Relaxed structures: GaAs0.5P0.5/Al0.6875Ga0.3125As on GaAs(001)

Each layer is strained to the substrate's lattice, and an alloy is one quasirandom cell.

A superlattice of the two layers (Al18As38Ga30P10), relaxed in r2SCAN:
96
Lattice="7.9917 0 0 0 7.9917 0 0 0 33.3451" pbc="T T T"
Ga 3.992 0.001 0.624
Ga 0.003 7.977 0.641
Ga 0.043 4.01 0.674
Ga 3.953 3.996 0.655
P 2.007 4.005 2.018
As 5.985 4.005 2.035
As 2.006 7.984 2.039
As 5.985 7.982 2.038
Ga 5.992 2 3.424
Ga 2.001 2.054 3.371
Ga 2.042 5.939 3.408
Ga 5.948 5.991 3.46
As 0.017 2.014 4.802
As 3.979 2.013 4.802
As 0.015 5.978 4.8
P 3.978 5.976 4.789
Ga 3.943 7.937 6.133
Ga 0.003 3.999 6.229
Ga 3.992 4.048 6.181
Ga 0.055 7.989 6.184
P 2.012 4.011 7.515
P 5.979 4.011 7.514
P 2.015 7.976 7.516
As 5.979 7.978 7.513
Ga 2.049 2.001 8.802
Ga 5.941 2.052 8.849
Ga 2.001 5.99 8.848
Ga 5.991 5.942 8.891
As 0.015 2.012 10.184
P 3.979 2.014 10.18
P 0.015 5.976 10.179
P 3.981 5.978 10.179
Ga 3.942 3.999 11.514
Ga 0.003 7.936 11.511
Ga 3.992 7.99 11.462
Ga 0.056 4.049 11.563
P 2.016 4.014 12.908
As 5.978 4.013 12.888
As 2.015 7.975 12.892
As 5.977 7.973 12.886
Ga 2.001 2.04 14.23
Ga 5.993 1.998 14.26
Ga 2.056 5.953 14.288
Ga 5.935 5.992 14.318
As 0.009 2.005 15.656
As 3.99 2.008 15.657
As 0.007 5.987 15.656
P 3.988 5.986 15.679
Al 3.996 4.036 17.04
Ga 3.985 7.957 17.022
Al 0 3.999 17.066
Al 0.01 7.989 17.05
As 5.987 7.986 18.445
As 2.006 4.002 18.463
As 5.986 4.002 18.461
As 2.003 7.985 18.465
Al 2.008 2 19.867
Al 5.984 1.996 19.861
Al 2 5.992 19.879
Al 5.992 5.996 19.871
As 3.997 1.993 21.287
As 7.99 1.995 21.271
As 3.999 5.998 21.287
As 7.989 5.997 21.284
Al 0 0.002 22.695
Al 0.001 3.995 22.688
Ga 3.997 3.997 22.7
Al 3.995 7.99 22.703
As 1.996 0.002 24.106
As 5.995 0.001 24.105
As 1.995 3.992 24.108
As 5.998 3.995 24.107
Al 1.999 1.994 25.52
Ga 5.992 1.997 25.522
Ga 1.999 5.995 25.52
Ga 5.993 5.996 25.52
As 0.002 1.998 26.932
As 3.994 1.999 26.933
As 3.997 5.992 26.937
As 7.99 5.994 26.934
Ga 4.001 0.001 28.348
Al 7.986 0.001 28.341
Al 3.998 3.992 28.347
Al 7.99 3.995 28.338
As 1.992 0.002 29.754
As 5.999 0.002 29.774
As 1.996 3.993 29.751
As 5.997 3.995 29.755
Al 1.991 1.998 31.168
Al 6 2.008 31.183
Al 2 5.993 31.157
Al 5.992 5.984 31.173
As 0.007 2.006 32.596
As 3.988 2.007 32.571
As 0.008 5.985 32.571
As 3.988 5.986 32.571
